Relaxed surfaces of Al2MoO6 (P42/mnm)

Miller indices refer to the conventional cell with roughly a = 4.5 Å, c = 8.7 Å. A slab's termination, or an adsorbate's site, needn't be the most stable one. Unless it was free, the lattice is the bulk crystal's, which may come from another functional.

A (110) slab (12 Al, 6 Mo and 36 O atoms), relaxed in r2SCAN:
54
Lattice="6.3453 0 0 0 8.5714 0 0 0 24.7959" pbc="T T F"
O 0 0 7.221
O 3.173 2.801 8.033
O 3.173 5.771 8.033
Mo 0 0 8.906
Mo 3.173 4.286 8.993
O 1.277 1.467 9.116
O 5.068 1.467 9.116
O 1.182 4.286 9.072
O 5.163 4.286 9.072
O 1.277 7.105 9.116
O 5.068 7.105 9.116
Al 3.173 1.568 9.45
Al 0 2.864 9.381
Al 0 5.707 9.381
Al 3.173 7.003 9.45
O 3.173 0 10.336
O 3.173 2.945 10.544
O 3.173 5.626 10.544
O 0 0 11.116
O 0 2.839 11.167
O 0 5.733 11.167
Mo 3.173 0 12.398
Al 0 1.302 12.398
O 1.936 1.403 12.398
O 4.409 1.403 12.398
Al 3.173 2.918 12.398
Mo 0 4.286 12.398
O 1.896 4.286 12.398
O 4.449 4.286 12.398
Al 3.173 5.654 12.398
O 1.936 7.168 12.398
O 4.409 7.168 12.398
Al 0 7.269 12.398
O 0 2.839 13.629
O 0 5.733 13.629
O 0 0 13.68
O 3.173 2.945 14.251
O 3.173 5.626 14.251
O 3.173 0 14.46
Al 3.173 1.568 15.346
Al 3.173 7.003 15.346
Al 0 2.864 15.415
Al 0 5.707 15.415
O 1.277 1.467 15.68
O 5.068 1.467 15.68
O 1.182 4.286 15.724
O 5.163 4.286 15.724
O 1.277 7.105 15.68
O 5.068 7.105 15.68
Mo 3.173 4.286 15.803
Mo 0 0 15.89
O 3.173 2.801 16.763
O 3.173 5.771 16.763
O 0 0 17.575

A (110) slab with H added as an adsorbate (12 Al, 1 H, 6 Mo and 36 O atoms, net moment 1 μB), relaxed in r2SCAN with the first 33 atoms held:
55
Lattice="6.3453 0 0 0 8.5714 0 0 0 24.7959" pbc="T T F"
O 0 0 5.971
O 3.173 2.801 6.783
O 3.173 5.771 6.783
Mo 0 0 7.656
Mo 3.173 4.286 7.743
O 1.182 4.286 7.822
O 5.163 4.286 7.822
O 1.277 1.467 7.866
O 5.068 1.467 7.866
O 1.277 7.105 7.866
O 5.068 7.105 7.866
Al 0 2.864 8.131
Al 0 5.707 8.131
Al 3.173 1.568 8.2
Al 3.173 7.003 8.2
O 3.173 0 9.086
O 3.173 2.945 9.294
O 3.173 5.626 9.294
O 0 0 9.866
O 0 2.839 9.917
O 0 5.733 9.917
Mo 3.173 0 11.148
Al 0 1.302 11.148
O 1.936 1.403 11.148
O 4.409 1.403 11.148
Al 3.173 2.918 11.148
Mo 0 4.286 11.148
O 1.896 4.286 11.148
O 4.449 4.286 11.148
Al 3.173 5.654 11.148
O 1.936 7.168 11.148
O 4.409 7.168 11.148
Al 0 7.269 11.148
O 0.005 2.813 12.369
O 6.344 5.762 12.364
O 6.343 8.564 12.469
O 3.169 2.948 12.998
O 3.176 5.63 13
O 3.176 0.007 13.203
Al 3.187 1.58 14.105
Al 3.176 7.003 14.107
Al 6.344 2.886 14.165
Al 0.002 5.715 14.155
O 1.279 1.507 14.435
O 5.074 1.517 14.41
O 1.286 7.076 14.416
O 5.069 7.077 14.432
Mo 0.009 0.02 14.461
O 1.184 4.295 14.465
Mo 3.173 4.293 14.549
O 5.162 4.298 14.462
O 3.177 2.815 15.522
O 3.175 5.766 15.531
O 6.322 8.558 16.351
H 6.089 7.799 16.891

A (110) slab with H added as an adsorbate (12 Al, 1 H, 6 Mo and 36 O atoms, net moment 1 μB), relaxed in r2SCAN with the first 33 atoms held:
55
Lattice="6.3453 0 0 0 8.5714 0 0 0 24.7959" pbc="T T F"
O 0 0 5.971
O 3.173 2.801 6.783
O 3.173 5.771 6.783
Mo 0 0 7.656
Mo 3.173 4.286 7.743
O 1.182 4.286 7.822
O 5.163 4.286 7.822
O 1.277 1.467 7.866
O 5.068 1.467 7.866
O 1.277 7.105 7.866
O 5.068 7.105 7.866
Al 0 2.864 8.131
Al 0 5.707 8.131
Al 3.173 1.568 8.2
Al 3.173 7.003 8.2
O 3.173 0 9.086
O 3.173 2.945 9.294
O 3.173 5.626 9.294
O 0 0 9.866
O 0 2.839 9.917
O 0 5.733 9.917
Mo 3.173 0 11.148
Al 0 1.302 11.148
O 1.936 1.403 11.148
O 4.409 1.403 11.148
Al 3.173 2.918 11.148
Mo 0 4.286 11.148
O 1.896 4.286 11.148
O 4.449 4.286 11.148
Al 3.173 5.654 11.148
O 1.936 7.168 11.148
O 4.409 7.168 11.148
Al 0 7.269 11.148
O 0.024 2.804 12.369
O 6.329 5.747 12.37
O 0.018 0.017 12.463
O 3.15 2.942 12.99
O 3.138 5.612 13.009
O 3.145 -0.001 13.239
Al 3.316 1.58 14.065
Al 6.269 2.89 14.128
Al 3.086 6.987 14.112
Al 6.31 5.67 14.157
O 5.088 1.525 14.403
O 5.116 4.285 14.445
O 1.231 6.996 14.426
O 1.143 4.247 14.48
Mo 3.129 4.287 14.55
O 4.994 7.008 14.455
O 1.331 1.553 14.579
Mo 6.25 8.457 14.593
H 1.432 1.669 15.539
O 3.191 2.799 15.522
O 3.118 5.739 15.542
O 0.064 0.1 16.265

A (110) slab with H added as an adsorbate (12 Al, 1 H, 6 Mo and 36 O atoms, net moment 1 μB), relaxed in r2SCAN with the first 33 atoms held:
55
Lattice="6.3453 0 0 0 8.5714 0 0 0 24.7959" pbc="T T F"
O 0 0 5.971
O 3.173 2.801 6.783
O 3.173 5.771 6.783
Mo 0 0 7.656
Mo 3.173 4.286 7.743
O 1.182 4.286 7.822
O 5.163 4.286 7.822
O 1.277 1.467 7.866
O 5.068 1.467 7.866
O 1.277 7.105 7.866
O 5.068 7.105 7.866
Al 0 2.864 8.131
Al 0 5.707 8.131
Al 3.173 1.568 8.2
Al 3.173 7.003 8.2
O 3.173 0 9.086
O 3.173 2.945 9.294
O 3.173 5.626 9.294
O 0 0 9.866
O 0 2.839 9.917
O 0 5.733 9.917
Mo 3.173 0 11.148
Al 0 1.302 11.148
O 1.936 1.403 11.148
O 4.409 1.403 11.148
Al 3.173 2.918 11.148
Mo 0 4.286 11.148
O 1.896 4.286 11.148
O 4.449 4.286 11.148
Al 3.173 5.654 11.148
O 1.936 7.168 11.148
O 4.409 7.168 11.148
Al 0 7.269 11.148
O 6.334 2.765 12.382
O 6.333 5.806 12.382
O 0.079 0 12.457
H 0.983 0.001 12.811
O 3.141 2.908 13.019
O 3.141 5.664 13.019
O 3.088 0 13.226
Al 3.12 1.562 14.164
Al 6.298 2.838 14.166
Al 6.298 5.734 14.166
Al 3.12 7.009 14.163
O 1.143 4.286 14.449
O 5.119 4.286 14.453
O 1.208 1.432 14.555
O 5.017 1.443 14.552
Mo 3.125 4.286 14.561
O 1.208 7.139 14.555
O 5.017 7.128 14.551
Mo 6.254 0 15.06
O 3.121 2.822 15.547
O 3.122 5.75 15.546
O 6.245 -0.001 16.725

A (110) slab with OH added as an adsorbate (12 Al, 1 H, 6 Mo and 37 O atoms, net moment 1 μB), relaxed in r2SCAN with the first 33 atoms held:
56
Lattice="6.3453 0 0 0 8.5714 0 0 0 24.7959" pbc="T T F"
O 0 0 5.971
O 3.173 2.801 6.783
O 3.173 5.771 6.783
Mo 0 0 7.656
Mo 3.173 4.286 7.743
O 1.182 4.286 7.822
O 5.163 4.286 7.822
O 1.277 1.467 7.866
O 5.068 1.467 7.866
O 1.277 7.105 7.866
O 5.068 7.105 7.866
Al 0 2.864 8.131
Al 0 5.707 8.131
Al 3.173 1.568 8.2
Al 3.173 7.003 8.2
O 3.173 0 9.086
O 3.173 2.945 9.294
O 3.173 5.626 9.294
O 0 0 9.866
O 0 2.839 9.917
O 0 5.733 9.917
Mo 3.173 0 11.148
Al 0 1.302 11.148
O 1.936 1.403 11.148
O 4.409 1.403 11.148
Al 3.173 2.918 11.148
Mo 0 4.286 11.148
O 1.896 4.286 11.148
O 4.449 4.286 11.148
Al 3.173 5.654 11.148
O 1.936 7.168 11.148
O 4.409 7.168 11.148
Al 0 7.269 11.148
O 6.303 0 12.431
O 0.01 2.826 12.351
O 0.01 5.745 12.351
O 3.163 2.86 13.042
O 3.162 5.711 13.043
O 3.183 0 13.057
Al 0.064 2.868 14.143
Al 0.064 5.703 14.143
Al 3.082 1.444 14.272
Al 3.082 7.128 14.272
O 1.208 1.423 14.436
O 5.132 1.531 14.419
O 1.206 4.286 14.439
O 5.191 4.286 14.43
O 5.132 7.04 14.418
O 1.208 7.148 14.436
Mo 3.233 4.286 14.537
Mo 6.146 0 14.8
O 3.291 0 15.452
O 3.166 2.839 15.545
O 3.167 5.733 15.546
H 2.955 0.001 16.35
O 6.266 0 16.472

A (110) slab (12 Al, 6 Mo and 36 O atoms), relaxed in HSE06+D4 with the first 33 atoms held:
54
Lattice="6.3453 0 0 0 8.5714 0 0 0 24.7959" pbc="T T F"
O 0 0 5.971
O 3.173 2.801 6.783
O 3.173 5.771 6.783
Mo 0 0 7.656
Mo 3.173 4.286 7.743
O 1.182 4.286 7.822
O 5.163 4.286 7.822
O 1.277 1.467 7.866
O 5.068 1.467 7.866
O 1.277 7.105 7.866
O 5.068 7.105 7.866
Al 0 2.864 8.131
Al 0 5.707 8.131
Al 3.173 1.568 8.2
Al 3.173 7.003 8.2
O 3.173 0 9.086
O 3.173 2.945 9.294
O 3.173 5.626 9.294
O 0 0 9.866
O 0 2.839 9.917
O 0 5.733 9.917
Mo 3.173 0 11.148
Al 0 1.302 11.148
O 1.936 1.403 11.148
O 4.409 1.403 11.148
Al 3.173 2.918 11.148
Mo 0 4.286 11.148
O 1.896 4.286 11.148
O 4.449 4.286 11.148
Al 3.173 5.654 11.148
O 1.936 7.168 11.148
O 4.409 7.168 11.148
Al 0 7.269 11.148
O 0 0 12.422
O 0 2.849 12.358
O 0 5.722 12.358
O 3.173 2.954 12.991
O 3.173 5.618 12.991
O 3.173 0 13.185
Al 3.173 1.569 14.068
Al 0 2.866 14.14
Al 0 5.705 14.14
Al 3.173 7.002 14.068
O 1.272 1.461 14.394
O 5.073 1.461 14.394
O 1.187 4.286 14.445
O 5.159 4.286 14.445
O 1.272 7.11 14.394
O 5.073 7.11 14.394
Mo 3.173 4.286 14.521
Mo 0 0 14.592
O 3.173 2.815 15.474
O 3.173 5.756 15.474
O 0 0 16.26

A (110) slab with OH added as an adsorbate (12 Al, 1 H, 6 Mo and 37 O atoms, net moment 1 μB), relaxed in HSE06+D4 with the first 33 atoms held:
56
Lattice="6.3453 0 0 0 8.5714 0 0 0 24.7959" pbc="T T F"
O 0 0 5.971
O 3.173 2.801 6.783
O 3.173 5.771 6.783
Mo 0 0 7.656
Mo 3.173 4.286 7.743
O 1.182 4.286 7.822
O 5.163 4.286 7.822
O 1.277 1.467 7.866
O 5.068 1.467 7.866
O 1.277 7.105 7.866
O 5.068 7.105 7.866
Al 0 2.864 8.131
Al 0 5.707 8.131
Al 3.173 1.568 8.2
Al 3.173 7.003 8.2
O 3.173 0 9.086
O 3.173 2.945 9.294
O 3.173 5.626 9.294
O 0 0 9.866
O 0 2.839 9.917
O 0 5.733 9.917
Mo 3.173 0 11.148
Al 0 1.302 11.148
O 1.936 1.403 11.148
O 4.409 1.403 11.148
Al 3.173 2.918 11.148
Mo 0 4.286 11.148
O 1.896 4.286 11.148
O 4.449 4.286 11.148
Al 3.173 5.654 11.148
O 1.936 7.168 11.148
O 4.409 7.168 11.148
Al 0 7.269 11.148
O 0.005 2.824 12.333
O 0.005 5.747 12.333
O 6.297 0 12.459
O 3.179 0 13.037
O 3.16 2.861 13.034
O 3.16 5.71 13.034
Al 0.059 2.867 14.126
Al 0.059 5.704 14.126
Al 3.07 1.446 14.25
Al 3.07 7.125 14.25
O 1.193 1.408 14.416
O 5.143 1.505 14.419
O 1.201 4.286 14.409
O 5.182 4.286 14.402
O 5.143 7.067 14.418
O 1.193 7.163 14.416
Mo 3.23 4.286 14.502
Mo 6.158 0 14.84
O 3.27 0 15.427
O 3.159 2.857 15.508
O 3.159 5.715 15.508
H 2.93 0 16.32
O 6.267 0 16.493

A (110) slab (16 Al, 8 Mo and 48 O atoms), relaxed in r2SCAN:
72
Lattice="6.3453 0 0 0 8.5714 0 0 0 27.9685" pbc="T T F"
O 0 0 7.151
O 3.173 2.79 8.011
O 3.173 5.781 8.011
Mo 0 0 8.832
O 1.188 4.286 9.046
Mo 3.173 4.286 8.951
O 5.157 4.286 9.046
O 1.263 1.467 9.098
O 5.082 1.467 9.098
O 1.263 7.105 9.098
O 5.082 7.105 9.098
Al 3.173 1.55 9.44
Al 0 2.879 9.392
Al 0 5.693 9.392
Al 3.173 7.022 9.44
O 3.173 0 10.296
O 3.173 2.953 10.517
O 3.173 5.618 10.517
O 0 0 11.091
O 0 2.915 11.176
O 0 5.656 11.176
Al 0 1.376 12.226
Al 0 7.195 12.226
Al 3.173 2.886 12.329
Al 3.173 5.685 12.329
O 1.926 1.41 12.36
O 4.419 1.41 12.36
O 1.926 7.161 12.36
O 4.419 7.161 12.36
Mo 3.173 0 12.506
O 1.931 4.286 12.525
O 4.414 4.286 12.525
Mo 0 4.286 12.606
O 0 0 13.619
O 0 2.761 13.629
O 0 5.811 13.629
O 3.173 0 14.35
O 3.173 2.761 14.34
O 3.173 5.811 14.34
O 1.241 4.286 15.444
Mo 3.173 4.286 15.362
O 5.104 4.286 15.444
Mo 0 0 15.462
O 1.247 1.41 15.608
O 5.099 1.41 15.608
Al 0 2.886 15.639
Al 0 5.685 15.639
O 1.247 7.161 15.608
O 5.099 7.161 15.608
Al 3.173 1.376 15.742
Al 3.173 7.195 15.742
O 3.173 2.915 16.793
O 3.173 5.656 16.793
O 3.173 0 16.877
O 0 2.953 17.452
O 0 5.618 17.452
O 0 0 17.672
Al 0 1.55 18.529
Al 0 7.022 18.529
Al 3.173 2.879 18.577
Al 3.173 5.693 18.577
O 1.91 1.467 18.87
O 4.435 1.467 18.87
O 1.984 4.286 18.922
O 4.361 4.286 18.922
O 1.91 7.105 18.87
O 4.435 7.105 18.87
Mo 0 4.286 19.018
Mo 3.173 0 19.137
O 0 2.79 19.957
O 0 5.781 19.957
O 3.173 0 20.818

A (211) slab (24 Al, 12 Mo and 72 O atoms), relaxed in r2SCAN:
108
Lattice="9.6747 0 0 4.1616 9.1289 0 0 0 27.924" pbc="T T F"
O 12.67 8.334 7.136
O 3.683 4.086 7.635
O 10.209 7.867 8.094
O 4.404 1.543 8.266
O 6.515 3.123 8.279
Mo 11.951 8.03 8.619
Al 5.369 0.209 8.812
Mo 4.841 3.273 8.769
Al 2.461 4.67 8.833
O 3.094 6.31 8.914
O 7.062 0.741 9.03
O 10.434 4.708 9.2
O 5.472 5.135 9.535
O 1.832 0.71 9.701
O 13.526 8.515 9.739
Al 4.606 6.737 9.928
Al 7.241 2.288 9.953
O 3.196 3.596 9.994
O 7.972 3.905 10.225
O 8.647 8.697 10.191
O 6.34 7.25 10.286
O 5.583 2.482 10.542
Al 6.975 5.488 10.527
Al 9.863 0.892 10.685
O 11.086 7.495 10.769
O 10.431 2.675 10.919
Mo 9.735 4.477 10.918
O 8.737 6.074 10.943
Mo 6.921 9.015 10.946
O 8.232 1.402 11.183
O 3.982 6.339 11.542
Al 9.499 7.792 11.607
O 3.386 1.551 11.679
Al 2.565 3.231 11.651
O 11.35 4.941 11.713
O 1.104 0.066 11.985
O 6.443 5.181 12.204
Al 11.963 6.761 12.163
O 5.933 0.405 12.288
Al 5.06 2.141 12.27
O 4.168 3.771 12.496
O 7.782 8.095 12.471
O 9.051 4.061 12.78
O 12.569 8.408 12.919
O 6.729 2.661 13.03
Mo 7.558 0.953 13.074
O 10.297 6.96 13.1
Mo 4.765 5.487 13.17
O 1.851 2.889 13.4
Al 7.425 4.342 13.643
O 5.431 7.211 13.641
O 9.265 1.499 13.69
Al 4.612 8.904 13.734
O 3.09 5.885 13.778
O 4.504 1.68 14.146
O 8.004 6.066 14.234
Al 7.144 7.789 14.19
O 2.162 0.353 14.283
Al 9.843 3.222 14.281
O 5.742 4.675 14.524
O 6.971 0.604 14.824
Mo 2.829 2.078 14.754
O 10.54 4.904 14.894
Mo 9.71 6.612 14.85
O 8.861 8.286 15.005
O 8.217 3.503 15.144
O 3.426 3.793 15.428
O 3.973 8.598 15.453
O 11.335 7.159 15.636
O 1.151 2.383 15.72
Al 2.534 5.424 15.654
Al 5.306 0.803 15.761
O 6.49 7.498 15.939
O 5.919 2.623 16.211
O 4.208 6.013 16.245
Al 5.029 4.334 16.273
Al 11.931 8.901 16.317
O 3.612 1.225 16.382
O 9.037 6.162 16.741
O 8.531 1.491 16.981
Mo 7.533 3.088 17.006
O 6.838 4.89 17.005
Mo 4.835 7.678 16.978
O 6.183 0.069 17.155
Al 7.406 6.672 17.239
Al 10.293 2.076 17.397
O 11.686 5.083 17.382
O 1.254 0.314 17.638
O 9.297 3.659 17.699
O 12.784 7.997 17.733
O 4.398 3.968 17.93
Al 2.988 0.828 17.996
Al 10.028 5.276 17.971
O 5.762 6.854 18.223
O 7.905 8.179 18.185
O 2.122 2.429 18.389
O 6.834 2.856 18.724
O 10.207 6.823 18.894
O 4.5 1.254 19.01
Al 5.133 2.894 19.091
Al 11.9 7.355 19.112
Mo 2.752 4.291 19.155
Mo 9.479 8.663 19.305
O 10.754 4.441 19.645
O 3.19 6.021 19.658
O 11.221 8.826 19.83
O 3.911 3.478 20.289
O 8.76 8.359 20.788
